Relaxed structures from a DFT study of an adlayer of Cp on Mo(111)

They can include metastable forms and reference structures, such as a clean host or a free molecule. Learned potentials proposed many of the starting structures, and made any amorphous part.

A slab (C5H5Mo108), relaxed in rev-vdW-DF2 with the first 54 atoms held:
118
Lattice="13.3588 0 0 -6.6794 11.5691 0 0 0 27.5" pbc="T T F"
Mo 0 2.571 6
Mo 4.453 2.571 6
Mo 8.906 2.571 6
Mo -2.226 6.427 6
Mo 2.227 6.427 6
Mo 6.679 6.427 6
Mo -4.453 10.284 6
Mo 0 10.284 6
Mo 4.453 10.284 6
Mo 2.227 1.286 6.909
Mo 6.679 1.286 6.909
Mo 11.132 1.286 6.909
Mo 0 5.142 6.909
Mo 4.453 5.142 6.909
Mo 8.906 5.142 6.909
Mo -2.226 8.998 6.909
Mo 2.226 8.998 6.909
Mo 6.679 8.998 6.909
Mo 0 0 7.818
Mo 4.453 0 7.818
Mo 8.906 0 7.818
Mo -2.227 3.856 7.818
Mo 2.226 3.856 7.818
Mo 6.679 3.856 7.818
Mo -4.453 7.713 7.818
Mo 0 7.713 7.818
Mo 4.453 7.713 7.818
Mo 0 2.571 8.727
Mo 4.453 2.571 8.727
Mo 8.906 2.571 8.727
Mo -2.226 6.427 8.727
Mo 2.227 6.427 8.727
Mo 6.679 6.427 8.727
Mo -4.453 10.284 8.727
Mo 0 10.284 8.727
Mo 4.453 10.284 8.727
Mo 2.227 1.286 9.636
Mo 6.679 1.286 9.636
Mo 11.132 1.286 9.636
Mo 0 5.142 9.636
Mo 4.453 5.142 9.636
Mo 8.906 5.142 9.636
Mo -2.226 8.998 9.636
Mo 2.226 8.998 9.636
Mo 6.679 8.998 9.636
Mo 0 0 10.545
Mo 4.453 0 10.545
Mo 8.906 0 10.545
Mo -2.227 3.856 10.545
Mo 2.226 3.856 10.545
Mo 6.679 3.856 10.545
Mo -4.453 7.713 10.545
Mo 0 7.713 10.545
Mo 4.453 7.713 10.545
Mo -0.003 2.574 11.466
Mo 4.456 2.574 11.466
Mo 8.906 2.566 11.468
Mo -2.224 6.427 11.462
Mo 2.227 6.43 11.463
Mo 6.679 6.426 11.461
Mo -4.452 10.281 11.46
Mo -0.004 10.282 11.465
Mo 4.456 10.282 11.464
Mo 2.227 1.288 12.394
Mo 6.686 1.287 12.4
Mo 11.127 1.286 12.4
Mo -0.002 5.15 12.403
Mo 4.455 5.149 12.402
Mo 8.908 5.135 12.397
Mo -2.226 8.992 12.395
Mo 2.226 8.998 12.355
Mo 6.681 8.993 12.395
Mo 0.005 0.001 13.29
Mo 4.449 0.001 13.289
Mo 6.679 3.848 13.292
Mo 11.135 3.847 13.294
Mo 2.228 3.862 13.297
Mo -4.451 7.712 13.287
Mo 0.019 7.724 13.299
Mo 4.435 7.724 13.297
Mo 2.227 11.525 13.276
Mo 0 10.298 14.219
Mo 4.454 10.297 14.216
Mo 8.907 2.527 14.286
Mo 0.004 2.573 14.282
Mo 4.452 2.575 14.285
Mo -2.231 6.426 14.277
Mo 2.227 6.433 14.264
Mo 6.685 6.426 14.272
Mo -4.452 10.275 14.275
Mo 2.227 1.291 15.019
Mo 6.679 1.275 15.032
Mo 11.134 1.273 15.033
Mo 8.907 5.125 15.01
Mo 0.002 5.163 15.033
Mo 4.455 5.165 15.032
Mo -2.207 8.997 15.022
Mo 6.661 8.995 15.022
Mo 2.229 8.977 15.101
Mo 0.032 0.002 15.738
Mo 4.425 0.002 15.737
Mo 2.229 3.863 15.742
Mo 6.689 3.861 15.74
Mo 11.127 3.861 15.741
Mo 8.908 7.706 15.735
Mo -0.051 7.697 15.797
Mo 4.507 7.695 15.798
Mo 8.904 0.034 15.857
C 1.484 8.885 17.305
C 2.974 8.889 17.302
H 0.969 7.978 17.724
H 3.495 7.987 17.724
C 1.073 10.209 17.759
C 3.379 10.217 17.755
H 0.044 10.496 17.963
H 4.406 10.508 17.96
C 2.224 10.969 18.083
H 8.901 0.393 18.542

A slab (C5H5Mo108), relaxed in rev-vdW-DF2 with the first 54 atoms held:
118
Lattice="13.3588 0 0 -6.6794 11.5691 0 0 0 27.5" pbc="T T F"
Mo 0 2.571 6
Mo 4.453 2.571 6
Mo 8.906 2.571 6
Mo -2.226 6.427 6
Mo 2.227 6.427 6
Mo 6.679 6.427 6
Mo -4.453 10.284 6
Mo 0 10.284 6
Mo 4.453 10.284 6
Mo 2.227 1.286 6.909
Mo 6.679 1.286 6.909
Mo 11.132 1.286 6.909
Mo 0 5.142 6.909
Mo 4.453 5.142 6.909
Mo 8.906 5.142 6.909
Mo -2.226 8.998 6.909
Mo 2.226 8.998 6.909
Mo 6.679 8.998 6.909
Mo 0 0 7.818
Mo 4.453 0 7.818
Mo 8.906 0 7.818
Mo -2.227 3.856 7.818
Mo 2.226 3.856 7.818
Mo 6.679 3.856 7.818
Mo -4.453 7.713 7.818
Mo 0 7.713 7.818
Mo 4.453 7.713 7.818
Mo 0 2.571 8.727
Mo 4.453 2.571 8.727
Mo 8.906 2.571 8.727
Mo -2.226 6.427 8.727
Mo 2.227 6.427 8.727
Mo 6.679 6.427 8.727
Mo -4.453 10.284 8.727
Mo 0 10.284 8.727
Mo 4.453 10.284 8.727
Mo 2.227 1.286 9.636
Mo 6.679 1.286 9.636
Mo 11.132 1.286 9.636
Mo 0 5.142 9.636
Mo 4.453 5.142 9.636
Mo 8.906 5.142 9.636
Mo -2.226 8.998 9.636
Mo 2.226 8.998 9.636
Mo 6.679 8.998 9.636
Mo 0 0 10.545
Mo 4.453 0 10.545
Mo 8.906 0 10.545
Mo -2.227 3.856 10.545
Mo 2.226 3.856 10.545
Mo 6.679 3.856 10.545
Mo -4.453 7.713 10.545
Mo 0 7.713 10.545
Mo 4.453 7.713 10.545
Mo 0 2.573 11.467
Mo 4.451 2.569 11.461
Mo 8.909 2.569 11.462
Mo -2.226 6.426 11.462
Mo 2.228 6.427 11.461
Mo 6.68 6.43 11.461
Mo -4.452 10.283 11.467
Mo 0.002 10.284 11.462
Mo 4.452 10.283 11.468
Mo 2.223 1.283 12.41
Mo 6.68 1.282 12.397
Mo 11.136 1.284 12.411
Mo 0.001 5.143 12.4
Mo 4.451 5.143 12.396
Mo 8.91 5.143 12.396
Mo -2.224 8.997 12.4
Mo 2.227 8.997 12.4
Mo 6.68 9.001 12.411
Mo 0 -0.001 13.28
Mo 4.45 0.004 13.287
Mo 8.911 0.004 13.289
Mo 2.23 3.851 13.287
Mo 6.681 3.855 13.292
Mo 11.132 3.851 13.288
Mo 0.001 7.713 13.286
Mo 4.46 7.712 13.288
Mo 8.901 7.713 13.288
Mo 0.001 2.543 14.261
Mo 4.464 2.576 14.275
Mo 8.895 2.577 14.281
Mo -2.217 6.432 14.291
Mo 2.22 6.431 14.29
Mo 6.68 6.414 14.275
Mo -4.477 10.297 14.259
Mo 0.001 10.273 14.291
Mo 4.477 10.297 14.264
Mo 2.223 1.283 15.037
Mo 6.679 1.291 15.019
Mo 11.135 1.284 15.04
Mo 0.002 5.131 15.017
Mo 4.461 5.136 15.018
Mo 8.901 5.138 15.018
Mo -2.232 9.002 15.017
Mo 2.237 9.003 15.018
Mo 6.679 8.999 15.04
Mo -2.233 3.89 15.73
Mo 2.239 3.883 15.73
Mo 6.682 3.854 15.749
Mo -4.427 7.686 15.73
Mo 0.004 7.711 15.743
Mo 4.434 7.684 15.731
Mo -2.195 11.561 15.73
Mo 2.193 11.561 15.731
Mo 0.002 -0.001 15.944
C 12.402 0.768 17.977
C 0.428 1.118 18.006
H 11.564 1.462 18.033
H 0.825 2.13 18.05
H 7.22 9.33 18.047
H 4.711 10.335 17.972
C 6.955 10.385 17.987
C 5.631 10.914 17.977
C -5.492 11.483 18.011
H -4.408 11.408 18.066

A slab (C5H5Mo108), relaxed in rev-vdW-DF2 with the first 54 atoms held:
118
Lattice="13.3588 0 0 -6.6794 11.5691 0 0 0 27.5" pbc="T T F"
Mo 0 2.571 6
Mo 4.453 2.571 6
Mo 8.906 2.571 6
Mo -2.226 6.427 6
Mo 2.227 6.427 6
Mo 6.679 6.427 6
Mo -4.453 10.284 6
Mo 0 10.284 6
Mo 4.453 10.284 6
Mo 2.227 1.286 6.909
Mo 6.679 1.286 6.909
Mo 11.132 1.286 6.909
Mo 0 5.142 6.909
Mo 4.453 5.142 6.909
Mo 8.906 5.142 6.909
Mo -2.226 8.998 6.909
Mo 2.226 8.998 6.909
Mo 6.679 8.998 6.909
Mo 0 0 7.818
Mo 4.453 0 7.818
Mo 8.906 0 7.818
Mo -2.227 3.856 7.818
Mo 2.226 3.856 7.818
Mo 6.679 3.856 7.818
Mo -4.453 7.713 7.818
Mo 0 7.713 7.818
Mo 4.453 7.713 7.818
Mo 0 2.571 8.727
Mo 4.453 2.571 8.727
Mo 8.906 2.571 8.727
Mo -2.226 6.427 8.727
Mo 2.227 6.427 8.727
Mo 6.679 6.427 8.727
Mo -4.453 10.284 8.727
Mo 0 10.284 8.727
Mo 4.453 10.284 8.727
Mo 2.227 1.286 9.636
Mo 6.679 1.286 9.636
Mo 11.132 1.286 9.636
Mo 0 5.142 9.636
Mo 4.453 5.142 9.636
Mo 8.906 5.142 9.636
Mo -2.226 8.998 9.636
Mo 2.226 8.998 9.636
Mo 6.679 8.998 9.636
Mo 0 0 10.545
Mo 4.453 0 10.545
Mo 8.906 0 10.545
Mo -2.227 3.856 10.545
Mo 2.226 3.856 10.545
Mo 6.679 3.856 10.545
Mo -4.453 7.713 10.545
Mo 0 7.713 10.545
Mo 4.453 7.713 10.545
Mo 0.003 2.577 11.467
Mo 4.454 2.572 11.457
Mo 8.917 2.564 11.46
Mo -2.227 6.42 11.459
Mo 2.223 6.429 11.495
Mo 6.679 6.426 11.457
Mo -4.458 10.286 11.456
Mo 0.006 10.287 11.459
Mo 4.449 10.277 11.467
Mo 2.221 1.286 12.392
Mo 6.688 1.286 12.385
Mo 11.138 1.282 12.401
Mo 0.008 5.148 12.424
Mo 4.454 5.141 12.391
Mo 8.91 5.134 12.385
Mo -2.232 9.001 12.371
Mo 2.225 8.988 12.424
Mo 6.676 9.003 12.392
Mo 4.451 0 13.277
Mo 13.35 0.005 13.292
Mo 6.696 3.846 13.27
Mo -2.2 3.858 13.3
Mo 2.223 3.867 13.295
Mo -4.455 7.714 13.277
Mo -0.012 7.72 13.26
Mo 4.441 7.71 13.296
Mo 2.238 11.545 13.301
Mo -2.243 6.433 14.239
Mo -0.013 10.294 14.239
Mo 0.033 2.587 14.304
Mo 4.452 2.554 14.257
Mo 8.923 2.561 14.274
Mo 6.693 6.436 14.258
Mo 4.455 10.246 14.304
Mo -4.466 10.291 14.268
Mo 2.206 6.439 14.376
Mo 2.241 1.252 15.023
Mo 6.687 1.285 15.003
Mo 11.145 1.278 15.02
Mo 4.537 5.093 14.993
Mo 8.91 5.135 15.003
Mo -2.257 9.016 15.001
Mo 6.714 9.002 15.023
Mo -0.025 5.143 15.121
Mo 2.212 9.019 15.122
Mo 4.468 0.011 15.738
Mo 13.342 0.009 15.748
Mo 6.704 3.842 15.741
Mo 8.903 7.693 15.738
Mo 8.908 0.046 15.75
Mo 2.354 3.787 15.762
Mo 11.093 3.831 15.75
Mo 4.576 7.636 15.763
Mo -0.201 7.827 15.801
C 1.708 5.835 16.74
C 2.478 7.172 16.74
H 2.333 5.063 17.331
H 3.46 7.018 17.331
C 0.396 6.129 17.389
C 1.567 8.16 17.39
H -0.203 5.35 17.866
C 0.4 7.48 17.891
H 1.941 9.069 17.865
H -0.293 7.879 18.631

A slab (C5H5Mo108), relaxed in rev-vdW-DF2 with the first 54 atoms held:
118
Lattice="13.3588 0 0 -6.6794 11.5691 0 0 0 27.5" pbc="T T F"
Mo 0 2.571 6
Mo 4.453 2.571 6
Mo 8.906 2.571 6
Mo -2.226 6.427 6
Mo 2.227 6.427 6
Mo 6.679 6.427 6
Mo -4.453 10.284 6
Mo 0 10.284 6
Mo 4.453 10.284 6
Mo 2.227 1.286 6.909
Mo 6.679 1.286 6.909
Mo 11.132 1.286 6.909
Mo 0 5.142 6.909
Mo 4.453 5.142 6.909
Mo 8.906 5.142 6.909
Mo -2.226 8.998 6.909
Mo 2.226 8.998 6.909
Mo 6.679 8.998 6.909
Mo 0 0 7.818
Mo 4.453 0 7.818
Mo 8.906 0 7.818
Mo -2.227 3.856 7.818
Mo 2.226 3.856 7.818
Mo 6.679 3.856 7.818
Mo -4.453 7.713 7.818
Mo 0 7.713 7.818
Mo 4.453 7.713 7.818
Mo 0 2.571 8.727
Mo 4.453 2.571 8.727
Mo 8.906 2.571 8.727
Mo -2.226 6.427 8.727
Mo 2.227 6.427 8.727
Mo 6.679 6.427 8.727
Mo -4.453 10.284 8.727
Mo 0 10.284 8.727
Mo 4.453 10.284 8.727
Mo 2.227 1.286 9.636
Mo 6.679 1.286 9.636
Mo 11.132 1.286 9.636
Mo 0 5.142 9.636
Mo 4.453 5.142 9.636
Mo 8.906 5.142 9.636
Mo -2.226 8.998 9.636
Mo 2.226 8.998 9.636
Mo 6.679 8.998 9.636
Mo 0 0 10.545
Mo 4.453 0 10.545
Mo 8.906 0 10.545
Mo -2.227 3.856 10.545
Mo 2.226 3.856 10.545
Mo 6.679 3.856 10.545
Mo -4.453 7.713 10.545
Mo 0 7.713 10.545
Mo 4.453 7.713 10.545
Mo -2.225 6.428 11.45
Mo 0.002 2.572 11.469
Mo 4.449 2.567 11.465
Mo 8.901 2.569 11.459
Mo 2.23 6.424 11.462
Mo 6.677 6.424 11.458
Mo -4.451 10.283 11.469
Mo 0 10.288 11.462
Mo 4.457 10.287 11.463
Mo 2.228 1.285 12.405
Mo 6.674 1.285 12.398
Mo 11.133 1.292 12.408
Mo 0.007 5.139 12.407
Mo 4.451 5.135 12.398
Mo 8.902 5.138 12.375
Mo -2.223 9.004 12.406
Mo 2.234 9.002 12.391
Mo 6.687 8.994 12.406
Mo 0.001 -0.001 13.3
Mo 8.914 0.003 13.294
Mo 2.205 3.863 13.309
Mo 6.683 3.859 13.291
Mo 11.125 3.859 13.271
Mo 0.014 7.72 13.258
Mo 4.459 7.715 13.291
Mo 8.907 7.704 13.27
Mo -2.231 11.546 13.308
Mo -2.203 6.439 14.138
Mo -0.026 2.586 14.284
Mo 4.445 2.567 14.286
Mo 8.899 2.566 14.268
Mo 2.219 6.431 14.265
Mo 6.672 6.421 14.271
Mo -4.454 10.255 14.286
Mo 0.004 10.275 14.265
Mo 4.466 10.288 14.27
Mo 2.216 1.278 15.023
Mo 6.675 1.28 15.019
Mo 11.131 1.297 15.036
Mo 4.447 5.14 15.019
Mo 8.912 5.146 15.037
Mo 2.267 9.019 15.011
Mo 6.689 8.986 15.032
Mo -0.019 5.171 15.111
Mo -2.212 8.965 15.109
Mo 0.01 0.001 15.744
Mo 8.91 0.012 15.743
Mo 6.649 3.836 15.742
Mo 4.466 7.707 15.742
Mo 4.453 0.026 15.754
Mo 2.249 3.839 15.755
Mo -2.259 3.946 15.773
Mo -4.386 7.642 15.772
Mo 0.06 7.749 15.761
C -3.078 5.93 17.342
C -1.701 5.327 17.424
C -2.906 7.424 17.419
C -0.738 6.444 17.535
C -1.455 7.693 17.532
H 9.507 5.486 17.972
H 0.197 6.319 18.093
H -1.093 8.562 18.093
H -1.563 4.505 18.151
H -3.544 7.955 18.152

A slab (C5H5Mo108), relaxed in rev-vdW-DF2 with the first 54 atoms held:
118
Lattice="13.3588 0 0 -6.6794 11.5691 0 0 0 27.5" pbc="T T F"
Mo 0 2.571 6
Mo 4.453 2.571 6
Mo 8.906 2.571 6
Mo -2.226 6.427 6
Mo 2.227 6.427 6
Mo 6.679 6.427 6
Mo -4.453 10.284 6
Mo 0 10.284 6
Mo 4.453 10.284 6
Mo 2.227 1.286 6.909
Mo 6.679 1.286 6.909
Mo 11.132 1.286 6.909
Mo 0 5.142 6.909
Mo 4.453 5.142 6.909
Mo 8.906 5.142 6.909
Mo -2.226 8.998 6.909
Mo 2.226 8.998 6.909
Mo 6.679 8.998 6.909
Mo 0 0 7.818
Mo 4.453 0 7.818
Mo 8.906 0 7.818
Mo -2.227 3.856 7.818
Mo 2.226 3.856 7.818
Mo 6.679 3.856 7.818
Mo -4.453 7.713 7.818
Mo 0 7.713 7.818
Mo 4.453 7.713 7.818
Mo 0 2.571 8.727
Mo 4.453 2.571 8.727
Mo 8.906 2.571 8.727
Mo -2.226 6.427 8.727
Mo 2.227 6.427 8.727
Mo 6.679 6.427 8.727
Mo -4.453 10.284 8.727
Mo 0 10.284 8.727
Mo 4.453 10.284 8.727
Mo 2.227 1.286 9.636
Mo 6.679 1.286 9.636
Mo 11.132 1.286 9.636
Mo 0 5.142 9.636
Mo 4.453 5.142 9.636
Mo 8.906 5.142 9.636
Mo -2.226 8.998 9.636
Mo 2.226 8.998 9.636
Mo 6.679 8.998 9.636
Mo 0 0 10.545
Mo 4.453 0 10.545
Mo 8.906 0 10.545
Mo -2.227 3.856 10.545
Mo 2.226 3.856 10.545
Mo 6.679 3.856 10.545
Mo -4.453 7.713 10.545
Mo 0 7.713 10.545
Mo 4.453 7.713 10.545
Mo 0.004 2.572 11.464
Mo 4.45 2.568 11.464
Mo 8.906 2.568 11.464
Mo -2.226 6.424 11.464
Mo 2.224 6.426 11.465
Mo 6.679 6.427 11.462
Mo -4.455 10.284 11.464
Mo 0.004 10.286 11.462
Mo 4.452 10.283 11.464
Mo 2.224 1.285 12.395
Mo 6.684 1.291 12.404
Mo 11.134 1.284 12.4
Mo 0.001 5.138 12.396
Mo 4.455 5.142 12.356
Mo 8.9 5.136 12.398
Mo -2.226 8.997 12.399
Mo 2.235 8.997 12.405
Mo 6.673 8.994 12.397
Mo -2.227 3.859 13.289
Mo 2.249 3.868 13.299
Mo 6.659 3.865 13.278
Mo 0.003 7.719 13.293
Mo 4.453 7.69 13.281
Mo 8.905 7.71 13.285
Mo -6.677 11.566 13.289
Mo -2.217 11.565 13.293
Mo 2.222 11.565 13.294
Mo 4.468 2.572 14.237
Mo 2.237 6.438 14.246
Mo 6.671 6.418 14.222
Mo 0.001 2.57 14.284
Mo 8.896 2.576 14.278
Mo -2.22 6.427 14.282
Mo -4.445 10.287 14.28
Mo 0.001 10.282 14.284
Mo 4.453 10.272 14.281
Mo 2.244 1.287 15.015
Mo 6.676 1.316 15.038
Mo 11.129 1.282 15.016
Mo 8.889 5.134 15.018
Mo 0.012 5.152 15.016
Mo -2.231 8.993 15.024
Mo 2.253 8.978 15.037
Mo 6.668 8.985 15.015
Mo 4.474 5.153 15.107
Mo 0.002 0.005 15.735
Mo 2.149 3.807 15.747
Mo -2.216 3.851 15.735
Mo -4.446 7.715 15.73
Mo -0.004 7.715 15.741
Mo -2.222 11.559 15.742
Mo 2.227 11.566 15.738
Mo 6.694 3.894 15.838
Mo 4.502 7.705 15.836
C 4.886 4.545 17.45
C 4.19 5.845 17.453
H 4.351 3.614 17.659
H 3.119 5.911 17.665
C 6.238 4.79 17.944
C 5.146 6.834 17.938
C 6.369 6.175 18.191
H 6.9 4.031 18.381
H 4.891 7.814 18.36
H 7.271 6.657 18.569

A slab (C10H10Mo108), relaxed in rev-vdW-DF2 with the first 54 atoms held:
128
Lattice="13.3588 0 0 -6.6794 11.5691 0 0 0 27.5" pbc="T T F"
Mo 0 2.571 6
Mo 4.453 2.571 6
Mo 8.906 2.571 6
Mo -2.226 6.427 6
Mo 2.227 6.427 6
Mo 6.679 6.427 6
Mo -4.453 10.284 6
Mo 0 10.284 6
Mo 4.453 10.284 6
Mo 2.227 1.286 6.909
Mo 6.679 1.286 6.909
Mo 11.132 1.286 6.909
Mo 0 5.142 6.909
Mo 4.453 5.142 6.909
Mo 8.906 5.142 6.909
Mo -2.226 8.998 6.909
Mo 2.226 8.998 6.909
Mo 6.679 8.998 6.909
Mo 0 0 7.818
Mo 4.453 0 7.818
Mo 8.906 0 7.818
Mo -2.227 3.856 7.818
Mo 2.226 3.856 7.818
Mo 6.679 3.856 7.818
Mo -4.453 7.713 7.818
Mo 0 7.713 7.818
Mo 4.453 7.713 7.818
Mo 0 2.571 8.727
Mo 4.453 2.571 8.727
Mo 8.906 2.571 8.727
Mo -2.226 6.427 8.727
Mo 2.227 6.427 8.727
Mo 6.679 6.427 8.727
Mo -4.453 10.284 8.727
Mo 0 10.284 8.727
Mo 4.453 10.284 8.727
Mo 2.227 1.286 9.636
Mo 6.679 1.286 9.636
Mo 11.132 1.286 9.636
Mo 0 5.142 9.636
Mo 4.453 5.142 9.636
Mo 8.906 5.142 9.636
Mo -2.226 8.998 9.636
Mo 2.226 8.998 9.636
Mo 6.679 8.998 9.636
Mo 0 0 10.545
Mo 4.453 0 10.545
Mo 8.906 0 10.545
Mo -2.227 3.856 10.545
Mo 2.226 3.856 10.545
Mo 6.679 3.856 10.545
Mo -4.453 7.713 10.545
Mo 0 7.713 10.545
Mo 4.453 7.713 10.545
Mo 0 2.572 11.468
Mo 4.457 2.576 11.467
Mo 8.907 2.562 11.472
Mo -2.22 6.427 11.467
Mo 2.225 6.429 11.463
Mo 6.677 6.427 11.459
Mo -4.454 10.279 11.463
Mo -0.008 10.284 11.47
Mo 4.457 10.284 11.464
Mo 2.228 1.287 12.347
Mo 6.685 1.281 12.394
Mo 11.132 1.28 12.398
Mo 0.006 5.148 12.4
Mo 8.911 5.133 12.388
Mo 4.451 5.153 12.392
Mo -2.223 8.996 12.392
Mo 2.222 9.002 12.352
Mo 6.677 8.995 12.384
Mo 0.024 0.009 13.299
Mo 4.413 0.022 13.278
Mo -2.218 3.843 13.306
Mo 2.229 3.842 13.307
Mo 6.684 3.853 13.297
Mo 0.012 7.728 13.307
Mo 4.434 7.725 13.299
Mo 8.906 7.706 13.291
Mo 2.218 11.531 13.283
Mo 4.465 2.569 14.205
Mo 2.229 6.437 14.245
Mo 6.685 6.428 14.247
Mo -4.438 10.271 14.203
Mo -0.039 10.316 14.214
Mo 4.455 10.295 14.201
Mo 8.91 2.525 14.275
Mo 0.009 2.571 14.253
Mo -2.228 6.424 14.262
Mo 6.672 1.282 15.043
Mo 11.149 1.26 15.042
Mo 8.916 5.12 15.01
Mo 0.019 5.156 15.039
Mo 4.444 5.152 15.031
Mo -2.219 8.999 15.036
Mo 6.67 9.011 15.023
Mo 2.213 1.303 15.093
Mo 2.218 8.99 15.089
Mo -2.22 3.852 15.744
Mo 6.705 3.884 15.739
Mo 8.895 7.681 15.736
Mo 2.237 3.918 15.798
Mo -0.053 7.697 15.8
Mo 4.505 7.695 15.793
Mo 6.664 11.536 15.791
Mo 8.901 0.015 15.861
Mo -2.216 11.565 15.861
C 1.768 0.708 17.296
C 2.515 2 17.285
C 1.481 8.885 17.29
C 2.971 8.874 17.296
H 0.726 0.721 17.716
C 3.867 1.691 17.748
H 1.99 2.901 17.71
H 0.957 7.982 17.712
H 3.478 7.959 17.707
C 1.083 10.212 17.751
C 3.387 10.19 17.771
C -3.971 11.264 17.769
H 4.628 2.439 17.953
H -4.236 10.231 17.983
H 0.058 10.503 17.957
H 4.417 10.472 17.972
C 3.936 0.32 18.096
C 2.242 10.955 18.093
H 8.93 0.378 18.552
H -1.895 11.399 18.582

A slab (C10H10Mo108), relaxed in rev-vdW-DF2 with the first 54 atoms held:
128
Lattice="13.3588 0 0 -6.6794 11.5691 0 0 0 27.5" pbc="T T F"
Mo 0 2.571 6
Mo 4.453 2.571 6
Mo 8.906 2.571 6
Mo -2.226 6.427 6
Mo 2.227 6.427 6
Mo 6.679 6.427 6
Mo -4.453 10.284 6
Mo 0 10.284 6
Mo 4.453 10.284 6
Mo 2.227 1.286 6.909
Mo 6.679 1.286 6.909
Mo 11.132 1.286 6.909
Mo 0 5.142 6.909
Mo 4.453 5.142 6.909
Mo 8.906 5.142 6.909
Mo -2.226 8.998 6.909
Mo 2.226 8.998 6.909
Mo 6.679 8.998 6.909
Mo 0 0 7.818
Mo 4.453 0 7.818
Mo 8.906 0 7.818
Mo -2.227 3.856 7.818
Mo 2.226 3.856 7.818
Mo 6.679 3.856 7.818
Mo -4.453 7.713 7.818
Mo 0 7.713 7.818
Mo 4.453 7.713 7.818
Mo 0 2.571 8.727
Mo 4.453 2.571 8.727
Mo 8.906 2.571 8.727
Mo -2.226 6.427 8.727
Mo 2.227 6.427 8.727
Mo 6.679 6.427 8.727
Mo -4.453 10.284 8.727
Mo 0 10.284 8.727
Mo 4.453 10.284 8.727
Mo 2.227 1.286 9.636
Mo 6.679 1.286 9.636
Mo 11.132 1.286 9.636
Mo 0 5.142 9.636
Mo 4.453 5.142 9.636
Mo 8.906 5.142 9.636
Mo -2.226 8.998 9.636
Mo 2.226 8.998 9.636
Mo 6.679 8.998 9.636
Mo 0 0 10.545
Mo 4.453 0 10.545
Mo 8.906 0 10.545
Mo -2.227 3.856 10.545
Mo 2.226 3.856 10.545
Mo 6.679 3.856 10.545
Mo -4.453 7.713 10.545
Mo 0 7.713 10.545
Mo 4.453 7.713 10.545
Mo 0.005 2.57 11.466
Mo 4.453 2.571 11.462
Mo 8.904 2.571 11.46
Mo -2.228 6.425 11.464
Mo 2.221 6.429 11.473
Mo 6.681 6.429 11.467
Mo -4.453 10.28 11.463
Mo 0.004 10.286 11.464
Mo 4.453 10.281 11.472
Mo -2.226 8.993 12.347
Mo 2.233 1.284 12.394
Mo 6.68 1.291 12.386
Mo 11.137 1.285 12.391
Mo 0.005 5.144 12.395
Mo 4.448 5.148 12.406
Mo 8.903 5.143 12.39
Mo 2.227 8.991 12.402
Mo 6.681 8.988 12.41
Mo 8.91 0 13.292
Mo 11.132 3.85 13.291
Mo 2.225 3.858 13.296
Mo 6.674 3.86 13.289
Mo -4.438 7.726 13.298
Mo -0.034 7.737 13.274
Mo 4.443 7.72 13.289
Mo -2.223 11.546 13.302
Mo -6.67 11.556 13.299
Mo -2.21 6.41 14.209
Mo 6.653 6.437 14.248
Mo -4.436 10.285 14.248
Mo 0.005 10.282 14.2
Mo 0 2.572 14.276
Mo 4.457 2.563 14.255
Mo 8.912 2.578 14.268
Mo 2.209 6.458 14.253
Mo 4.456 10.255 14.251
Mo 2.254 1.272 15.026
Mo 6.663 1.268 15.018
Mo 11.145 1.272 15.017
Mo -0.002 5.148 15.028
Mo 4.44 5.15 15.029
Mo 8.911 5.168 15.017
Mo 6.691 8.98 15.048
Mo -2.242 9.017 15.089
Mo 2.217 9.003 15.053
Mo 0.025 0.014 15.732
Mo 8.913 0.061 15.73
Mo 2.214 3.828 15.734
Mo 6.701 3.836 15.727
Mo 11.124 3.828 15.743
Mo 4.469 0.048 15.808
Mo 8.892 7.677 15.786
Mo 0 7.688 15.853
Mo 4.436 7.706 15.947
C -2.669 8.4 17.285
C -1.909 9.687 17.28
H -3.709 8.422 17.715
C -0.559 9.361 17.744
H -2.425 10.587 17.721
C -1.735 7.376 17.754
H 2.535 6.331 17.941
C 3.387 8.41 17.949
H -2.011 6.346 17.966
C 4.765 6.558 18.009
C 3.406 6.982 17.965
C 5.588 7.724 18.037
C 4.74 8.866 18.003
H 2.5 9.042 17.986
H 5.056 9.906 18.029
H 0.2 10.108 17.964
H 5.11 5.528 18.079
H 6.673 7.734 18.108
C -0.505 7.988 18.092
H 0.341 7.483 18.567
